Relaxed structures: amorphous Co59B29Ga7C5

A learned potential made each cell by melting and quenching, and DFT then relaxed it at 0 K.

A cell of the glass, with its volume free (B29C5Co58Ga7), relaxed in r2SCAN:
99
Lattice="9.668 0 0 0 9.668 0 0 0 9.668" pbc="T T T"
Co 6.164 8.18 0.055
Co 1.904 4.486 0.2
Co 7.972 3.423 0.34
B 8.317 1.334 0.396
B 9.641 4.409 0.635
Co 4.877 0.63 0.729
Co 0.072 0.023 0.819
Co 7.435 5.848 0.794
Co 2.986 2.344 0.857
Co 1.599 7.772 0.974
C 3.591 4.171 1.125
Co 5.461 4.528 1.072
B 5.499 6.606 1.202
Co 3.552 6.117 1.323
B 1.348 1.327 1.483
Co 7.34 9.577 1.589
Co 8.902 7.61 1.656
Co 6.391 2.269 1.799
B 4.503 3.091 1.946
B 6.93 7.425 1.982
Co 1.005 3.354 2.08
Ga 3.026 9.394 2.101
B 8.787 3.855 2.156
B 7.065 4.168 2.177
Co 0.772 5.679 2.186
Co 5.184 8.342 2.35
Co 8.985 1.71 2.361
C 5.796 0.565 2.564
C 0.854 7.472 2.69
Co 3.239 4.374 3.036
Co 4.358 1.663 3.189
Co 5.766 5.842 3.236
Co 0.747 9.319 3.183
B 7.23 1.189 3.288
Co 2.077 1.747 3.255
Co 2.703 7.237 3.373
C 1.421 4.441 3.479
Ga 8.259 5.717 3.452
Co 7.384 8.044 3.831
Co 7.665 3.251 3.865
Co 5.808 0.23 4.389
Co 0.355 3.118 4.426
B 3.805 5.782 4.386
Co 0.251 7.131 4.418
Ga 4.932 3.639 4.519
Co 3.047 9.532 4.609
Co 8.556 0.709 4.692
B 0.998 1.039 4.746
Ga 4.927 7.678 4.697
Co 2.005 5.07 5.094
B 4.336 1.32 5.273
B 8.706 8.493 5.297
Co 2.56 2.283 5.461
Ga 7.024 6.485 5.702
Co 9.139 5.063 5.762
Co 0.917 9.042 5.843
Co 6.737 4.147 5.935
Co 2.798 7.352 5.859
Ga 6.683 1.704 6.03
B 4.862 9.488 6.111
B 8.487 3.193 6.207
B 0.948 6.645 6.25
Co 6.945 8.856 6.267
Co 0.261 1.847 6.449
B 1.198 3.644 6.364
Co 4.308 5.399 6.433
B 2.977 3.92 6.607
B 8.675 0.101 6.715
Co 4.56 2.703 6.846
Co 3.162 0.39 7.044
Co 9.008 7.594 7.157
Co 4.834 7.957 7.337
C 0.004 5.787 7.399
B 5.708 4.369 7.588
Co 1.938 5.378 7.552
B 7.387 3.621 7.816
Co 9.54 3.928 7.949
Co 7.695 5.635 7.859
B 3.527 6.615 7.949
B 6.81 7.566 7.854
Co 5.567 0.49 7.977
Co 2.213 2.595 7.988
Ga 0.687 0.331 8.103
Co 8.093 1.826 8.079
Co 1.83 7.891 8.086
B 3.958 1.655 8.667
Co 3.936 4.198 8.739
Co 7.996 9.213 8.692
Co 5.402 6.131 8.755
Co 5.814 2.66 8.981
B 6.559 4.547 9.129
Co 0.175 6.131 9.235
B 8.076 7.259 9.158
B 9.661 8.114 9.311
B 2.327 6.395 9.365
Co 2.507 0.313 9.473
B 6.714 0.923 9.546
Co 0.457 2.294 9.633
Co 3.85 8.025 9.6

A cell of the glass, with its volume free (B29C5Co60Ga7), relaxed in r2SCAN:
101
Lattice="9.7481 0 0 0 9.7481 0 0 0 9.7481" pbc="T T T"
Co 1.872 1.75 0.227
Co 3.24 6.511 0.216
B 1.982 9.476 0.173
Co 6.241 1.601 0.391
B 6.631 6.424 0.433
B 4.159 1.974 0.622
B 6.809 3.454 0.739
Co 7.441 8.797 0.722
Co 3.929 9.726 0.673
Co 9.734 3.094 1.247
Co 8.054 4.829 1.245
Co 0.44 5.839 1.205
B 9.203 7.687 1.232
C 2.254 5.246 1.305
Co 5.118 7.598 1.3
Co 0.32 9.509 1.254
Co 3.224 3.597 1.461
B 5.238 3.117 1.581
Co 5.684 5.1 1.598
Ga 8.113 1.093 1.879
B 1.746 2.362 2.098
Ga 1.871 7.644 2.086
Co 7.43 6.967 2.198
C 4.283 9.239 2.448
Co 2.465 0.277 2.494
C 9.461 4.632 2.506
Co 4.807 1.426 2.57
Co 3.535 5.868 2.579
Co 6.878 2.856 2.689
Co 1.544 4.446 3.018
Co 6.07 8.923 3.12
Co 0.41 1.446 3.239
Co 8.595 8.821 3.176
B 0.754 9.267 3.256
Co 9.32 6.32 3.519
B 6.528 0.994 3.608
Co 4.67 3.98 3.6
Co 5.611 6.581 3.685
Co 3.731 7.951 3.819
Co 2.541 2.393 3.933
Ga 7.121 4.884 3.855
Co 9.238 3.862 4.179
B 2.438 6.176 4.215
B 1.766 0.401 4.411
C 4.272 2.223 4.35
Co 1.362 7.869 4.513
Co 4.467 0.257 4.614
Ga 8.335 1.781 4.621
B 4.125 5.84 4.72
Co 7.551 7.55 4.925
Co 5.967 2.276 4.973
B 1.242 3.501 5.017
B 5.567 8.266 5.072
Co 0.954 5.495 5.316
Co 9.538 9.443 5.335
Co 3.011 4.304 5.543
Co 6.898 0.096 5.567
B 9.55 7.272 5.62
Co 1.002 1.711 5.815
Co 8.383 5.571 5.858
Co 3.75 1.903 6.137
Ga 5.418 4.294 6.06
Co 2.503 9.424 6.081
Co 2.859 6.823 6.239
Co 7.698 3.441 6.349
Co 5.414 6.616 6.297
B 6.633 8.185 6.645
B 0.986 8.202 6.674
Co 4.779 8.988 6.876
Ga 8.647 1.378 7.11
Co 0.174 3.927 7.146
B 1.918 5.083 7.142
C 2.257 1.097 7.246
B 7.516 6.688 7.27
Co 8.535 8.431 7.323
Co 6.081 2.254 7.479
Co 0.406 6.404 7.505
B 4.204 3.157 7.635
Co 2.19 2.897 7.651
B 8.437 5.12 7.819
Co 3.834 5.119 7.887
B 4.189 7.124 7.944
Co 0.836 0.089 7.993
Co 6.489 5.107 8.065
B 2.335 6.549 8.216
Ga 6.573 0.089 8.363
Co 3.946 1.273 8.438
Co 2.867 8.598 8.352
Co 6.135 7.486 8.554
B 0.356 2.835 8.942
Co 8.056 3.293 8.887
B 4.615 8.504 9.126
B 3.214 3.161 9.245
Co 1.693 4.653 9.249
B 9.403 4.79 9.302
Co 8.4 6.678 9.31
B 9.089 8.739 9.298
Co 8.847 1.11 9.399
Co 5.091 3.648 9.385
B 5.091 5.793 9.459
Co 0.988 7.649 9.469

A cell of the glass, with its volume free (B29C5Co58Ga7), relaxed in r2SCAN:
99
Lattice="9.6709 0 0 0 9.6709 0 0 0 9.6709" pbc="T T T"
B 4.187 1.015 0.146
Co 3.931 3.051 0.153
B 0.734 4.593 0.24
B 0.025 1.597 0.274
B 2.547 4.552 0.271
Co 8.671 3.481 0.365
Ga 5.616 6.756 0.361
Co 6.121 4.258 0.546
Co 1.645 6.327 0.653
Co 1.392 2.927 1.038
B 3.409 7.196 1.046
Co 3.319 9.117 0.968
Co 7.128 8.431 1.19
Co 3.97 5.379 1.496
Co 7.939 1.277 1.573
Ga 7.765 5.88 1.615
Co 0.737 0.287 1.707
B 6.408 2.491 1.664
Co 9.423 7.601 1.727
Co 5.389 0.597 1.834
B 3.054 3.659 1.913
Co 3.128 1.579 2.117
B 9.422 2.775 2.105
Co 0.173 4.863 2.143
C 1.019 6.427 2.525
Co 4.74 7.731 2.51
B 8.536 9.207 2.535
Co 4.97 3.35 2.613
C 1.279 1.76 2.668
Co 7.644 3.662 2.72
Co 2.03 7.982 2.65
B 6.869 9.527 2.946
Co 5.87 5.507 3.037
B 3.682 9.482 3.027
Co 1.747 3.33 3.448
B 3.288 4.597 3.362
B 0.281 8.88 3.438
Co 7.09 7.638 3.474
B 3.86 6.244 3.564
Co 9.392 1.693 3.711
Co 6.662 1.763 3.752
Co 9.087 6.432 4.023
Co 1.996 0.568 4.093
Co 1.853 5.893 4.141
B 6.23 3.675 4.235
Co 5.312 9.422 4.313
Co 3.983 2.132 4.472
Ga 9.264 4.011 4.567
Co 3.299 7.994 4.559
Co 8.301 9.491 4.605
Co 4.614 4.603 4.873
Co 5.337 6.928 4.905
B 2.643 4.087 5.044
C 7.368 6.878 5.119
Co 0.911 8.246 5.156
B 0.327 0.63 5.45
B 6.728 0.836 5.536
Co 6.969 5.049 5.508
C 0.58 6.418 5.559
Co 1.374 2.389 5.792
B 4.995 0.933 5.932
Co 8.378 2.068 5.857
B 3.24 1.246 6.082
Co 5.911 2.72 6.088
Co 6.728 8.476 6.076
Co 1.275 4.867 6.317
C 2.533 8.007 6.295
Co 3.406 6.197 6.419
Co 8.6 6.613 6.46
Co 3.556 3.474 6.733
Co 4.173 8.871 6.72
B 8.351 4.628 6.815
B 5.305 4.734 6.807
Co 1.8 0.045 6.887
B 9.639 3.441 7.084
Ga 9.02 8.993 7.071
Co 1.233 7.125 7.331
B 2.346 1.914 7.474
Ga 5.481 7.04 7.497
Co 7.027 0.738 7.563
Co 4.374 1.456 7.819
Co 0.104 1.635 7.909
Co 7.618 3.101 7.899
B 5.436 3.417 8.154
Co 6.903 5.319 8.19
B 2.205 5.569 8.159
Co 9.532 5.155 8.306
Co 1.725 3.564 8.364
Co 4.238 5.064 8.556
B 3.442 9.443 8.593
Co 3.316 7.397 8.712
Ga 8.482 7.152 8.998
B 8.098 1.6 9.148
Co 5.35 9.063 9.069
Co 2.174 1.209 9.265
Ga 1.327 8.547 9.382
Co 8.894 9.458 9.45
Co 6.08 1.932 9.491
B 7.016 0.201 9.613

A cell of the glass, with its volume free (B29C5Co60Ga7), relaxed in r2SCAN:
101
Lattice="9.7401 0 0 0 9.7401 0 0 0 9.7401" pbc="T T T"
Ga 2.616 7.62 0.057
C 6.712 0.373 0.343
Co 5.612 4.285 0.304
Ga 4.565 1.977 0.436
B 2.082 1.606 0.471
Co 0.982 3.256 0.487
Co 0.809 9.485 0.662
B 9.19 1.983 0.929
B 9.111 5.255 1.043
Co 7.01 2.31 1.144
Co 3.23 4.084 1.072
B 7.452 4.459 1.205
Co 4.091 6.194 1.437
Co 9.37 7.29 1.404
Co 3.187 0.205 1.551
Co 1.335 5.525 1.558
B 4.367 8.31 1.632
B 6.106 5.62 1.775
Co 6.268 7.633 1.821
Co 8.247 0.178 1.908
Co 5.621 0.454 1.965
Co 9.023 3.63 2.178
Co 0.813 1.619 2.409
C 1.669 9.555 2.433
B 1.487 3.683 2.458
B 4.611 4.321 2.512
Co 3.343 2.41 2.65
Co 2.549 7.749 2.585
B 5.345 2.394 2.71
Co 7.929 5.912 2.738
Co 6.52 3.959 2.914
B 8.09 7.955 2.97
B 0.735 6.735 3.109
B 6.738 9.07 3.145
Co 0.338 8.655 3.19
C 8.984 1.159 3.395
Co 2.863 5.197 3.427
Co 7.034 1.637 3.54
Co 4.673 8.552 3.643
Co 5.124 6.022 3.657
Co 0.39 4.958 3.918
Co 2.359 0.517 4.045
B 8.205 4.428 4.095
C 3.542 7.032 4.162
Co 1.932 3.063 4.346
Co 4.64 1.207 4.383
Co 8.28 9.537 4.445
Co 9.06 2.63 4.46
B 6.293 0.046 4.646
Co 4.67 3.564 4.638
Co 8.931 7.003 4.722
Co 6.663 7.61 4.697
B 7.092 3.239 4.853
Co 1.736 6.939 4.893
Co 6.671 5.195 5.191
B 1.839 4.962 5.342
B 3.054 1.873 5.531
B 3.641 7.901 5.491
Ga 0.616 8.997 5.577
B 0.515 3.755 5.708
Co 6.831 1.565 5.97
Co 0.941 1.783 6.109
B 7.222 9.124 6.143
Co 5.122 9.175 6.052
Ga 4.56 5.762 6.239
B 6.051 3.5 6.347
Co 2.845 9.676 6.338
Co 0.112 5.608 6.388
B 7.87 6.084 6.422
Co 2.944 3.73 6.489
Co 8.235 3.747 6.569
Co 8.814 0.354 6.933
Co 4.572 1.76 7.039
Co 6.422 7.36 7.069
B 2.489 1.788 7.272
Ga 2.094 6.246 7.346
Co 8.745 7.569 7.543
B 9.035 2.23 7.562
Co 3.884 7.804 7.609
B 4.71 3.755 7.677
Co 6.442 4.983 7.745
Co 0.764 3.717 7.784
C 4.618 9.569 7.832
Co 6.519 0.058 7.903
B 8.516 5.312 7.92
Co 1.338 8.543 7.939
Ga 6.643 2.516 8.3
Co 0.878 1.387 8.541
Co 3.827 5.257 8.574
B 9.345 9.325 8.63
Co 3.054 0.406 8.79
Co 2.958 2.953 8.763
Co 0.303 5.883 9.047
Co 8.285 1.099 9.241
B 2.011 4.788 9.248
Co 8.482 3.71 9.277
Ga 5.459 6.83 9.263
B 9.715 7.82 9.329
Co 7.659 8.501 9.63
Co 7.623 6.065 9.718
Co 5.082 9.141 9.664
